Relaxed structures from a DFT study of F on Te's site in free-standing monolayer 2H-MoTe2

They can include metastable forms and reference structures, such as a clean host or a free molecule. Learned potentials proposed many of the starting structures, and made any amorphous part.

A slab (FMo36Te71, net moment 1 μB), relaxed in r2SCAN+rVV10:
108
Lattice="21.2375 0 0 -10.6187 18.3922 0 0 0 20" pbc="T T F"
Te 17.629 2.028 8.136
Te -0.044 2.069 8.115
Te -1.79 5.18 8.135
Te 14.13 2.041 8.245
Te 3.534 2.06 8.234
Te 1.786 5.059 8.247
Te -3.55 8.204 8.247
Te -8.864 17.368 8.236
Te 8.901 17.383 8.247
Te 7.076 2.047 8.272
Te 10.61 2.045 8.281
Te 5.312 5.108 8.28
Te 8.845 5.112 8.285
Te 12.378 5.113 8.272
Te 15.918 5.116 8.253
Te 0.01 8.174 8.262
Te 3.543 8.158 8.284
Te 7.079 8.174 8.295
Te 10.615 8.179 8.293
Te 14.151 8.185 8.273
Te -5.314 11.25 8.282
Te -1.766 11.247 8.272
Te 1.778 11.238 8.283
Te 5.316 11.238 8.301
Te 8.851 11.242 8.295
Te 12.385 11.245 8.289
Te -7.083 14.308 8.273
Te -3.539 14.307 8.276
Te 0.004 14.305 8.283
Te 3.547 14.302 8.282
Te 7.097 14.313 8.288
Te 10.621 14.306 8.283
Te -5.306 17.37 8.26
Te -1.77 17.371 8.275
Te 1.768 17.367 8.272
Te 5.317 17.365 8.265
Mo 19.388 3.114 9.838
Mo 3.515 0.017 10.024
Mo 17.742 0.03 10.013
Mo 0.048 0.098 9.996
Mo 1.71 2.974 9.995
Mo 15.932 3.038 10.013
Mo -3.513 6.143 10.013
Mo -0.003 6.082 10.011
Mo 7.073 0.005 10.064
Mo 14.16 0.012 10.053
Mo 5.292 3.057 10.062
Mo 8.839 3.067 10.076
Mo 12.391 3.068 10.065
Mo 3.524 6.097 10.068
Mo 7.076 6.126 10.084
Mo 10.616 6.128 10.08
Mo 14.151 6.137 10.056
Mo -5.309 9.196 10.066
Mo -1.775 9.192 10.052
Mo 1.773 9.184 10.069
Mo 5.305 9.183 10.087
Mo 8.847 9.2 10.09
Mo 12.391 9.201 10.081
Mo -7.084 12.273 10.078
Mo -3.536 12.265 10.072
Mo 0.002 12.256 10.074
Mo 3.54 12.264 10.083
Mo 7.091 12.273 10.089
Mo 10.621 12.269 10.086
Mo -8.847 15.347 10.065
Mo -5.317 15.333 10.065
Mo -1.772 15.331 10.072
Mo 1.778 15.33 10.074
Mo 5.321 15.331 10.071
Mo 8.872 15.362 10.072
Mo 0 18.39 10.071
F 0.287 1.881 11.193
Te 3.479 2.038 11.83
Te 14.186 2.051 11.846
Te 17.788 2.073 11.778
Te -1.748 5.021 11.777
Te 1.715 5.004 11.81
Te 15.957 5.094 11.804
Te -3.53 8.149 11.845
Te -0.007 8.122 11.827
Te -8.873 17.429 11.83
Te -5.34 17.391 11.842
Te 5.352 17.406 11.827
Te 8.914 17.474 11.815
Te 7.062 2.041 11.863
Te 10.622 2.045 11.862
Te 5.293 5.092 11.867
Te 8.848 5.104 11.877
Te 12.4 5.107 11.864
Te 3.523 8.142 11.868
Te 7.075 8.168 11.883
Te 10.623 8.173 11.876
Te 14.168 8.167 11.865
Te -5.306 11.239 11.863
Te -1.768 11.225 11.861
Te 1.767 11.226 11.869
Te 5.311 11.24 11.875
Te 8.853 11.247 11.885
Te 12.393 11.245 11.878
Te -7.083 14.324 11.866
Te -3.545 14.311 11.863
Te 0.002 14.306 11.863
Te 3.551 14.316 11.871
Te 7.099 14.338 11.869
Te 10.627 14.331 11.87
Te -1.776 17.375 11.863
Te 1.785 17.38 11.86

A slab (FMo36Te71, net moment 1 μB), relaxed in r2SCAN+rVV10:
108
Lattice="21.2375 0 0 -10.6187 18.3922 0 0 0 20" pbc="T T F"
Te 17.627 2.028 8.138
Te -0.043 2.069 8.111
Te -1.792 5.179 8.139
Te 14.128 2.041 8.248
Te 3.533 2.062 8.236
Te 1.784 5.061 8.249
Te -3.552 8.203 8.248
Te -8.867 17.368 8.237
Te 8.898 17.383 8.249
Te 7.075 2.048 8.275
Te 10.608 2.045 8.282
Te 5.311 5.11 8.284
Te 8.843 5.113 8.291
Te 12.375 5.113 8.275
Te 15.915 5.117 8.251
Te 0.008 8.176 8.263
Te 3.542 8.159 8.291
Te 7.078 8.175 8.3
Te 10.612 8.179 8.297
Te 14.148 8.185 8.275
Te -5.316 11.249 8.283
Te -1.768 11.246 8.274
Te 1.777 11.237 8.286
Te 5.315 11.237 8.305
Te 8.848 11.242 8.301
Te 12.382 11.244 8.291
Te -7.085 14.307 8.275
Te -3.541 14.307 8.276
Te 0.003 14.304 8.284
Te 3.546 14.301 8.286
Te 7.095 14.312 8.291
Te 10.619 14.304 8.284
Te -5.309 17.371 8.26
Te -1.771 17.372 8.277
Te 1.766 17.366 8.274
Te 5.313 17.364 8.263
Mo 19.392 3.11 9.838
Mo 3.512 0.016 10.024
Mo 17.736 0.028 10.012
Mo 0.046 0.101 9.995
Mo 1.706 2.977 9.996
Mo 15.93 3.043 10.014
Mo -3.518 6.142 10.014
Mo -0.004 6.085 10.013
Mo 7.069 0.005 10.065
Mo 10.617 -0.001 10.072
Mo 14.16 0.01 10.054
Mo 5.291 3.058 10.066
Mo 8.837 3.066 10.079
Mo 12.388 3.067 10.067
Mo 3.522 6.095 10.073
Mo 7.072 6.127 10.09
Mo 10.615 6.129 10.085
Mo 14.151 6.136 10.058
Mo -5.311 9.196 10.067
Mo -1.777 9.19 10.054
Mo 1.77 9.185 10.073
Mo 5.305 9.184 10.093
Mo 8.845 9.199 10.096
Mo 12.389 9.201 10.085
Mo -7.085 12.272 10.079
Mo -3.539 12.265 10.072
Mo 0.001 12.257 10.076
Mo 3.539 12.262 10.087
Mo 7.088 12.273 10.093
Mo 10.62 12.27 10.09
Mo -8.851 15.347 10.066
Mo -5.318 15.334 10.065
Mo -1.774 15.33 10.072
Mo 1.775 15.329 10.076
Mo 5.319 15.333 10.073
Mo 8.872 15.361 10.073
F 0.279 1.883 11.195
Te 3.476 2.039 11.83
Te 14.185 2.051 11.845
Te 17.786 2.073 11.776
Te -1.751 5.019 11.776
Te 1.711 5.004 11.813
Te 15.955 5.094 11.808
Te -3.532 8.149 11.846
Te -0.01 8.123 11.83
Te -8.876 17.429 11.83
Te -5.343 17.39 11.842
Te 5.35 17.406 11.83
Te 8.911 17.475 11.813
Te 7.06 2.04 11.866
Te 10.621 2.044 11.865
Te 5.291 5.091 11.873
Te 8.846 5.104 11.88
Te 12.4 5.106 11.867
Te 3.52 8.142 11.872
Te 7.074 8.169 11.889
Te 10.622 8.173 11.882
Te 14.167 8.167 11.867
Te -5.308 11.239 11.865
Te -1.771 11.225 11.861
Te 1.765 11.227 11.873
Te 5.309 11.241 11.881
Te 8.852 11.248 11.889
Te 12.392 11.246 11.88
Te -7.085 14.324 11.866
Te -3.547 14.311 11.863
Te 0 14.306 11.865
Te 3.549 14.316 11.873
Te 7.098 14.339 11.872
Te 10.625 14.331 11.873
Te -1.778 17.375 11.863
Te 1.783 17.38 11.861

A slab (FMo36Te71, charge -1, net moment 2 μB), relaxed in r2SCAN+rVV10:
108
Lattice="21.2375 0 0 -10.6187 18.3922 0 0 0 20" pbc="T T F"
Te 17.587 2.006 8.099
Te -1.796 5.207 8.128
Te 3.586 2.027 8.214
Te 14.107 2.027 8.238
Te -0.054 2.111 8.166
Te 7.09 2.038 8.287
Te 10.606 2.036 8.287
Te 1.764 5.05 8.285
Te 5.309 5.101 8.293
Te 8.843 5.11 8.295
Te 12.372 5.112 8.278
Te 15.914 5.108 8.261
Te -3.547 8.217 8.261
Te 0.007 8.201 8.261
Te 3.54 8.158 8.295
Te 7.075 8.173 8.314
Te 10.611 8.182 8.309
Te 14.15 8.189 8.28
Te 1.78 11.243 8.301
Te 5.318 11.24 8.318
Te 8.851 11.246 8.314
Te 12.384 11.249 8.308
Te -5.313 11.256 8.3
Te -1.765 11.259 8.284
Te -7.08 14.312 8.295
Te -3.532 14.305 8.291
Te 0.006 14.303 8.298
Te 3.548 14.3 8.294
Te 7.102 14.317 8.302
Te 10.623 14.313 8.303
Te -8.852 17.373 8.256
Te -5.289 17.355 8.275
Te -1.765 17.362 8.286
Te 1.761 17.356 8.278
Te 5.311 17.358 8.276
Te 8.913 17.4 8.262
Mo 19.259 3.142 9.836
Mo 3.546 0.003 10.041
Mo 17.732 0.043 10.012
Mo 0.062 0.1 10.012
Mo 1.821 2.919 9.997
Mo 15.907 3.006 10.005
Mo -3.515 6.147 10.013
Mo -0.047 6.139 10.021
Mo 14.144 0.006 10.055
Mo 5.302 3.037 10.072
Mo 8.848 3.065 10.085
Mo 12.383 3.061 10.067
Mo 3.532 6.105 10.076
Mo 7.076 6.118 10.095
Mo 10.613 6.126 10.089
Mo 14.145 6.138 10.057
Mo -1.765 9.215 10.064
Mo 1.772 9.188 10.081
Mo 5.3 9.185 10.102
Mo 8.844 9.201 10.106
Mo 12.392 9.2 10.094
Mo 15.923 9.2 10.076
Mo -7.084 12.276 10.095
Mo -3.53 12.27 10.088
Mo 0.002 12.261 10.09
Mo 3.544 12.268 10.099
Mo 7.092 12.278 10.105
Mo 10.619 12.274 10.104
Mo -5.301 15.326 10.083
Mo -1.768 15.329 10.088
Mo 1.78 15.327 10.087
Mo 5.32 15.326 10.082
Mo -8.846 15.352 10.083
Mo 8.87 15.37 10.085
Mo -3.532 18.386 10.078
Mo 0 18.382 10.08
F 0.298 1.886 11.175
Te 14.17 2.043 11.848
Te 17.742 2.069 11.798
Te -1.755 5.038 11.791
Te 1.702 4.988 11.776
Te 15.955 5.08 11.788
Te -0.011 8.145 11.848
Te -3.528 8.15 11.844
Te -8.861 17.435 11.846
Te 5.347 17.409 11.824
Te 8.913 17.493 11.817
Te 3.528 2.012 11.874
Te 7.076 2.037 11.871
Te 10.625 2.039 11.87
Te 5.286 5.082 11.871
Te 8.848 5.102 11.887
Te 12.401 5.103 11.865
Te 3.518 8.138 11.881
Te 7.07 8.163 11.892
Te 10.622 8.17 11.886
Te 14.169 8.161 11.873
Te -5.305 11.238 11.875
Te -1.767 11.233 11.879
Te 1.77 11.228 11.881
Te 5.312 11.24 11.889
Te 8.852 11.249 11.901
Te 12.393 11.245 11.891
Te -7.08 14.327 11.88
Te -3.536 14.308 11.883
Te 0.007 14.306 11.879
Te 3.553 14.317 11.886
Te 7.101 14.345 11.883
Te 10.624 14.339 11.883
Te -5.321 17.378 11.86
Te -1.767 17.371 11.879
Te 1.783 17.375 11.87

A slab (FMo36Te71, charge -1), relaxed in r2SCAN+rVV10:
108
Lattice="21.2375 0 0 -10.6187 18.3922 0 0 0 20" pbc="T T F"
Te 0.003 2.044 7.955
Te 10.621 2.049 8.435
Te 3.496 2.099 8.404
Te 7.074 2.052 8.422
Te 14.168 2.052 8.422
Te 17.746 2.099 8.405
Te -1.792 5.043 8.405
Te 1.797 5.043 8.404
Te 5.326 5.118 8.402
Te 15.916 5.118 8.402
Te -3.54 8.165 8.422
Te 0.002 8.158 8.384
Te 3.544 8.165 8.422
Te -5.311 11.239 8.435
Te -1.77 11.232 8.432
Te 1.774 11.232 8.432
Te 5.315 11.239 8.435
Te -7.087 14.309 8.422
Te -3.546 14.308 8.432
Te 0.002 14.306 8.422
Te 3.55 14.308 8.432
Te 7.091 14.309 8.423
Te 10.621 14.291 8.402
Te -8.916 17.383 8.404
Te -5.322 17.38 8.384
Te -1.774 17.377 8.432
Te 1.778 17.377 8.432
Te 5.326 17.38 8.384
Te 8.92 17.383 8.403
Te 8.852 5.11 8.453
Te 12.389 5.11 8.453
Te 7.082 8.177 8.453
Te 10.621 8.176 8.451
Te 14.16 8.177 8.453
Te 8.85 11.24 8.453
Te 12.391 11.24 8.453
Mo 3.513 0.018 10.146
Mo 17.729 0.018 10.146
Mo 0.002 0.349 10.064
Mo -1.463 2.891 10.065
Mo 1.469 2.892 10.065
Mo 0.002 6.098 10.146
Mo 7.047 0.003 10.208
Mo 10.621 0.008 10.224
Mo 14.195 0.004 10.208
Mo 5.313 3.107 10.202
Mo 8.845 3.054 10.232
Mo 12.397 3.053 10.232
Mo 15.928 3.107 10.201
Mo 3.578 6.112 10.202
Mo 7.067 6.124 10.236
Mo 10.621 6.135 10.246
Mo 14.175 6.124 10.236
Mo 17.663 6.113 10.201
Mo -5.293 9.198 10.232
Mo -1.753 9.166 10.208
Mo 1.757 9.166 10.208
Mo 5.297 9.198 10.232
Mo 8.854 9.196 10.247
Mo 12.388 9.196 10.246
Mo -7.069 12.274 10.232
Mo -3.544 12.259 10.224
Mo 0.002 12.263 10.218
Mo 3.548 12.259 10.224
Mo 7.073 12.274 10.233
Mo 10.621 12.28 10.236
Mo -1.767 15.327 10.218
Mo 1.771 15.327 10.218
Mo 8.886 15.307 10.202
Mo 12.356 15.307 10.202
Mo -5.327 15.357 10.208
Mo 5.33 15.357 10.208
F 0.003 2.047 11.579
Te 3.387 2.073 11.906
Te 17.854 2.073 11.905
Te -1.715 4.962 11.906
Te 1.719 4.962 11.906
Te -8.948 17.492 11.905
Te 8.953 17.492 11.906
Te 7.04 2.041 12.009
Te 10.621 2.039 12.026
Te 14.202 2.041 12.009
Te 5.293 5.099 12.032
Te 8.842 5.099 12.027
Te 12.4 5.099 12.027
Te 15.949 5.099 12.031
Te -3.514 8.141 12.009
Te 0.002 8.098 11.989
Te 3.518 8.141 12.009
Te 7.067 8.173 12.027
Te 10.621 8.175 12.045
Te 14.174 8.173 12.027
Te -5.303 11.243 12.026
Te -1.763 11.219 12.001
Te 1.767 11.219 12.002
Te 5.307 11.243 12.027
Te 8.847 11.254 12.028
Te 12.395 11.254 12.027
Te -7.095 14.344 12.009
Te -3.554 14.321 12.001
Te 0.002 14.306 12.014
Te 3.558 14.321 12.002
Te 7.099 14.344 12.009
Te 10.621 14.329 12.032
Te -5.374 17.41 11.989
Te -1.789 17.378 12.002
Te 1.793 17.379 12.001
Te 5.378 17.41 11.988

A slab (FMo36Te71, charge -1), relaxed in r2SCAN+rVV10:
108
Lattice="21.2375 0 0 -10.6187 18.3922 0 0 0 20" pbc="T T F"
Te 17.621 2.035 8.129
Te -0.046 2.067 8.138
Te -1.803 5.197 8.116
Te 14.124 2.041 8.236
Te 3.535 2.051 8.249
Te 15.91 5.12 8.235
Te -3.555 8.211 8.238
Te 0.006 8.188 8.242
Te -8.855 17.366 8.249
Te 5.311 17.365 8.249
Te 7.079 2.041 8.274
Te 10.609 2.043 8.277
Te 1.77 5.036 8.274
Te 5.303 5.099 8.284
Te 8.837 5.11 8.291
Te 12.372 5.112 8.271
Te 3.533 8.143 8.294
Te 7.071 8.17 8.302
Te 10.609 8.179 8.294
Te 14.147 8.187 8.27
Te 1.778 11.239 8.282
Te 5.314 11.236 8.302
Te 8.847 11.245 8.3
Te 12.381 11.248 8.292
Te -5.314 11.251 8.277
Te -1.766 11.252 8.265
Te -7.076 14.305 8.272
Te -3.535 14.306 8.273
Te 0.006 14.305 8.276
Te 3.548 14.302 8.281
Te 7.102 14.324 8.297
Te 10.623 14.312 8.285
Te -5.298 17.365 8.259
Te -1.767 17.368 8.272
Te 1.766 17.365 8.268
Te 8.912 17.398 8.266
Mo 19.382 3.139 9.79
Mo 3.54 0.001 10.033
Mo 14.16 0.009 10.043
Mo 17.712 0.035 10
Mo 0.081 0.103 10.021
Mo 1.712 2.926 10.023
Mo 15.919 3.046 9.997
Mo -0.039 6.117 9.993
Mo 14.15 6.137 10.049
Mo -3.526 6.15 9.997
Mo -1.773 9.199 10.041
Mo 5.308 3.051 10.069
Mo 8.842 3.061 10.076
Mo 12.388 3.064 10.06
Mo 3.524 6.08 10.078
Mo 7.065 6.118 10.089
Mo 10.612 6.128 10.08
Mo -5.312 9.201 10.06
Mo 1.759 9.187 10.066
Mo 5.297 9.183 10.09
Mo 8.843 9.199 10.093
Mo 12.387 9.201 10.08
Mo -7.079 12.271 10.076
Mo -3.536 12.264 10.066
Mo 0.001 12.26 10.068
Mo 3.539 12.265 10.083
Mo 7.085 12.275 10.091
Mo 10.619 12.276 10.089
Mo -8.836 15.331 10.068
Mo -5.307 15.329 10.064
Mo -1.767 15.328 10.067
Mo 1.776 15.328 10.069
Mo 5.314 15.341 10.068
Mo 8.885 15.366 10.079
Mo -3.539 18.388 10.064
Mo 0.001 18.389 10.067
F 0.433 1.778 11.316
Te 17.81 2.092 11.748
Te 3.505 2.025 11.842
Te 14.191 2.049 11.837
Te -1.753 5.008 11.758
Te 1.675 4.997 11.802
Te 15.958 5.093 11.793
Te -3.528 8.148 11.833
Te -0.019 8.127 11.824
Te -8.85 17.405 11.839
Te -5.324 17.379 11.848
Te 5.347 17.415 11.824
Te 8.904 17.498 11.813
Te 7.073 2.032 11.866
Te 10.627 2.041 11.86
Te 5.286 5.083 11.878
Te 8.845 5.101 11.875
Te 12.402 5.105 11.858
Te 3.509 8.135 11.864
Te 7.068 8.166 11.882
Te 10.621 8.172 11.876
Te 14.168 8.165 11.858
Te -5.303 11.236 11.86
Te -1.769 11.224 11.853
Te 1.763 11.228 11.866
Te 5.306 11.241 11.876
Te 12.393 11.246 11.874
Te 8.849 11.25 11.884
Te -7.072 14.316 11.867
Te -3.538 14.306 11.859
Te 0.004 14.305 11.86
Te 3.549 14.319 11.868
Te 7.099 14.348 11.864
Te 10.63 14.334 11.877
Te -1.768 17.37 11.86
Te 1.788 17.38 11.852

A slab (FMo36Te71, charge -1, net moment 2 μB), relaxed in HSE06:
108
Lattice="21.0747 0 0 -10.5374 18.2512 0 0 0 20" pbc="T T F"
Te 17.427 1.976 8.1
Te 3.574 2.001 8.22
Te 13.984 2.006 8.245
Te -0.051 2.106 8.212
Te -1.784 5.179 8.153
Te 7.039 2.019 8.297
Te 10.522 2.017 8.296
Te 1.747 5.004 8.321
Te 5.266 5.058 8.307
Te 8.774 5.068 8.301
Te 12.273 5.07 8.288
Te 15.788 5.063 8.279
Te 0.007 8.148 8.268
Te 3.512 8.095 8.304
Te 7.019 8.107 8.324
Te 10.528 8.117 8.316
Te 14.041 8.123 8.29
Te -3.521 8.155 8.275
Te -5.274 11.168 8.306
Te -1.753 11.171 8.292
Te 1.767 11.156 8.312
Te 5.277 11.154 8.327
Te 8.781 11.158 8.318
Te 12.287 11.161 8.313
Te -7.028 14.199 8.3
Te -3.505 14.192 8.298
Te 0.007 14.192 8.306
Te 3.521 14.19 8.303
Te 7.046 14.208 8.312
Te 10.54 14.205 8.313
Te -8.783 17.246 8.275
Te -5.247 17.217 8.288
Te -1.751 17.226 8.292
Te 1.746 17.22 8.287
Te 5.27 17.224 8.296
Te 8.85 17.275 8.281
Mo 19.06 3.115 9.848
Mo 17.599 0.041 10.026
Mo 0.066 0.095 10.032
Mo 1.852 2.87 10.025
Mo 15.761 2.97 10.012
Mo -3.498 6.106 10.023
Mo -0.048 6.125 10.036
Mo 3.526 -0.002 10.054
Mo 14.027 0.007 10.061
Mo 5.267 3.005 10.079
Mo 8.781 3.041 10.087
Mo 12.282 3.035 10.071
Mo 3.514 6.066 10.085
Mo 7.025 6.065 10.097
Mo 10.527 6.077 10.09
Mo 14.029 6.089 10.061
Mo -1.751 9.149 10.07
Mo 1.76 9.119 10.086
Mo 5.257 9.116 10.104
Mo 8.776 9.131 10.105
Mo 12.295 9.129 10.093
Mo 15.798 9.132 10.079
Mo -7.032 12.181 10.094
Mo -3.506 12.174 10.088
Mo 0 12.168 10.091
Mo 3.517 12.177 10.101
Mo 7.04 12.182 10.106
Mo 10.536 12.176 10.103
Mo -8.774 15.232 10.086
Mo -5.262 15.199 10.083
Mo -1.753 15.209 10.087
Mo 1.766 15.207 10.089
Mo 5.277 15.204 10.087
Mo 8.801 15.255 10.089
Mo -3.499 18.24 10.08
Mo -0.002 18.237 10.082
F 0.322 1.87 11.193
Te 17.575 2.051 11.812
Te -1.747 5.014 11.797
Te 1.696 4.958 11.777
Te 15.823 5.036 11.785
Te -3.505 8.093 11.843
Te 5.3 17.273 11.822
Te 8.841 17.353 11.824
Te 3.536 1.979 11.9
Te 7.029 2.016 11.868
Te 10.54 2.02 11.865
Te 14.045 2.023 11.853
Te 5.25 5.041 11.869
Te 8.78 5.06 11.884
Te 12.3 5.063 11.861
Te -0.01 8.101 11.861
Te 3.493 8.08 11.881
Te 7.016 8.099 11.884
Te 10.539 8.107 11.878
Te 14.057 8.098 11.868
Te 1.757 11.145 11.875
Te -5.268 11.153 11.869
Te -1.756 11.151 11.875
Te 5.272 11.155 11.883
Te 8.784 11.161 11.894
Te 12.296 11.157 11.883
Te -7.026 14.211 11.876
Te -3.508 14.194 11.875
Te 0.006 14.195 11.873
Te 3.523 14.206 11.884
Te 7.047 14.232 11.879
Te 10.543 14.225 11.876
Te -5.269 17.232 11.857
Te -1.752 17.232 11.875
Te 1.765 17.238 11.868
Te -8.782 17.29 11.852

A slab (FMo36Te71, charge -1), relaxed in HSE06:
108
Lattice="21.0747 0 0 -10.5374 18.2512 0 0 0 20" pbc="T T F"
Te 0 2.027 7.974
Te 7.016 2.034 8.423
Te 10.537 2.031 8.431
Te 14.059 2.034 8.423
Te 3.464 2.082 8.416
Te 17.611 2.082 8.416
Te -1.78 4.999 8.416
Te 1.78 4.999 8.416
Te 5.284 5.078 8.402
Te 8.783 5.068 8.449
Te 12.292 5.068 8.449
Te 15.791 5.078 8.401
Te -3.514 8.099 8.423
Te 0 8.092 8.385
Te 3.515 8.099 8.423
Te 7.026 8.112 8.45
Te 10.537 8.111 8.445
Te 14.049 8.112 8.449
Te -1.758 11.143 8.432
Te 1.758 11.143 8.432
Te -5.272 11.15 8.431
Te 5.272 11.151 8.432
Te 8.78 11.151 8.45
Te 12.295 11.151 8.45
Te -7.036 14.199 8.423
Te -3.521 14.197 8.432
Te 0 14.194 8.419
Te 3.522 14.197 8.432
Te 7.036 14.199 8.424
Te 10.537 14.177 8.402
Te -5.285 17.245 8.385
Te -1.763 17.242 8.432
Te 1.763 17.242 8.432
Te 5.285 17.246 8.385
Te -8.854 17.251 8.416
Te 8.853 17.251 8.417
Mo 3.489 0.012 10.148
Mo 17.585 0.013 10.149
Mo 0 0.352 10.075
Mo -1.452 2.865 10.074
Mo 1.451 2.865 10.074
Mo 0 6.056 10.148
Mo 6.989 0 10.201
Mo 10.537 0.009 10.214
Mo 14.086 0 10.201
Mo 8.777 3.028 10.222
Mo 12.297 3.028 10.222
Mo 5.274 3.088 10.197
Mo 15.801 3.088 10.197
Mo 3.556 6.064 10.198
Mo 7.012 6.076 10.226
Mo 10.537 6.087 10.234
Mo 14.062 6.076 10.226
Mo 17.519 6.063 10.197
Mo -5.256 9.128 10.222
Mo -1.739 9.093 10.201
Mo 1.74 9.093 10.202
Mo 5.256 9.128 10.223
Mo 8.785 9.122 10.234
Mo 12.29 9.122 10.234
Mo -7.016 12.176 10.222
Mo -3.521 12.161 10.215
Mo 0 12.169 10.209
Mo 3.521 12.162 10.215
Mo 7.016 12.176 10.223
Mo 10.537 12.181 10.227
Mo -5.288 15.239 10.201
Mo -1.754 15.207 10.209
Mo 1.754 15.207 10.209
Mo 5.288 15.239 10.202
Mo 8.82 15.18 10.198
Mo 12.255 15.18 10.198
F 0 2.025 11.601
Te 3.367 2.055 11.897
Te 17.707 2.056 11.898
Te -1.708 4.929 11.898
Te 1.708 4.928 11.898
Te -8.878 17.348 11.897
Te 8.879 17.349 11.898
Te 6.987 2.024 11.994
Te 10.537 2.022 12.01
Te 14.088 2.024 11.994
Te 5.257 5.062 12.02
Te 8.774 5.059 12.009
Te 12.3 5.059 12.008
Te 15.818 5.062 12.02
Te 0 8.039 11.98
Te -3.491 8.079 11.994
Te 3.491 8.079 11.995
Te 7.013 8.109 12.009
Te 10.537 8.11 12.026
Te 14.061 8.109 12.009
Te -1.752 11.132 11.985
Te 1.752 11.132 11.985
Te -5.264 11.155 12.011
Te 5.265 11.155 12.011
Te 8.776 11.163 12.009
Te 12.299 11.163 12.009
Te -7.041 14.229 11.994
Te -3.528 14.208 11.985
Te 0 14.194 11.999
Te 3.528 14.208 11.985
Te 7.042 14.229 11.995
Te 10.538 14.208 12.021
Te -1.776 17.243 11.984
Te 1.776 17.243 11.985
Te -5.33 17.272 11.98
Te 5.33 17.272 11.98

A slab (FMo36Te71, charge -1), relaxed in HSE06:
108
Lattice="21.0747 0 0 -10.5374 18.2512 0 0 0 20" pbc="T T F"
Te 17.462 1.997 8.106
Te -1.797 5.189 8.121
Te 3.566 1.991 8.198
Te 14.001 2.014 8.227
Te -0.047 2.079 8.186
Te -0.002 8.171 8.232
Te 7.032 2.021 8.283
Te 10.528 2.023 8.275
Te 1.72 4.976 8.33
Te 5.251 5.053 8.285
Te 8.768 5.068 8.279
Te 12.273 5.072 8.269
Te 15.792 5.073 8.263
Te 3.499 8.086 8.283
Te 7.01 8.102 8.305
Te 10.524 8.114 8.295
Te 14.038 8.126 8.27
Te -3.526 8.169 8.253
Te -5.275 11.172 8.287
Te -1.755 11.186 8.267
Te 1.767 11.162 8.293
Te 5.273 11.15 8.304
Te 8.777 11.153 8.296
Te 12.285 11.158 8.294
Te -7.023 14.194 8.278
Te -3.501 14.197 8.277
Te 0.012 14.2 8.283
Te 3.527 14.196 8.281
Te 7.045 14.203 8.293
Te 10.54 14.197 8.292
Te -8.773 17.232 8.258
Te -5.241 17.213 8.265
Te -1.745 17.231 8.27
Te 1.756 17.228 8.269
Te 5.285 17.234 8.279
Te 8.852 17.26 8.256
Mo 19.129 3.147 9.825
Mo 14.04 0.016 10.042
Mo 17.622 0.039 10.011
Mo 0.066 0.068 10.014
Mo 1.835 2.806 10.02
Mo 15.776 2.981 9.995
Mo -3.496 6.124 10.005
Mo 14.028 6.093 10.042
Mo -0.083 6.161 10.008
Mo -1.757 9.168 10.047
Mo -6.999 18.241 10.036
Mo 5.25 3.008 10.061
Mo 8.783 3.044 10.066
Mo 12.292 3.037 10.051
Mo 3.507 6.06 10.067
Mo 7.015 6.056 10.077
Mo 10.522 6.076 10.069
Mo 1.752 9.121 10.063
Mo 5.244 9.112 10.082
Mo 8.772 9.127 10.084
Mo 12.291 9.127 10.074
Mo 15.793 9.138 10.06
Mo -7.032 12.181 10.074
Mo -3.505 12.181 10.068
Mo -0.002 12.177 10.069
Mo 3.52 12.182 10.079
Mo 7.036 12.175 10.085
Mo 10.532 12.17 10.082
Mo -8.77 15.218 10.065
Mo -5.26 15.199 10.063
Mo -1.748 15.216 10.066
Mo 1.772 15.212 10.067
Mo 5.281 15.209 10.067
Mo 8.802 15.247 10.07
Mo -3.498 18.236 10.06
Mo 0.003 18.243 10.06
F 0.345 1.804 11.213
Te 1.659 4.938 11.734
Te 7.026 2.018 11.841
Te 10.545 2.024 11.843
Te 14.06 2.03 11.835
Te 17.614 2.069 11.773
Te -1.754 5.029 11.779
Te 15.827 5.047 11.766
Te 12.298 5.065 11.841
Te -3.507 8.111 11.824
Te -0.019 8.12 11.845
Te 14.054 8.102 11.849
Te -5.268 11.158 11.85
Te 1.757 11.15 11.85
Te -5.261 17.227 11.841
Te 1.773 17.245 11.845
Te -8.771 17.271 11.829
Te 5.312 17.279 11.803
Te 8.847 17.336 11.813
Te 3.539 1.965 11.894
Te 5.237 5.039 11.854
Te 8.775 5.059 11.864
Te 3.48 8.075 11.86
Te 7.007 8.094 11.859
Te 10.534 8.104 11.858
Te -1.756 11.163 11.856
Te 5.267 11.151 11.862
Te 8.78 11.155 11.874
Te 12.293 11.154 11.862
Te -7.022 14.206 11.858
Te -3.503 14.2 11.855
Te 0.011 14.203 11.852
Te 3.527 14.211 11.864
Te 7.045 14.225 11.858
Te 10.544 14.216 11.856
Te -1.746 17.237 11.855
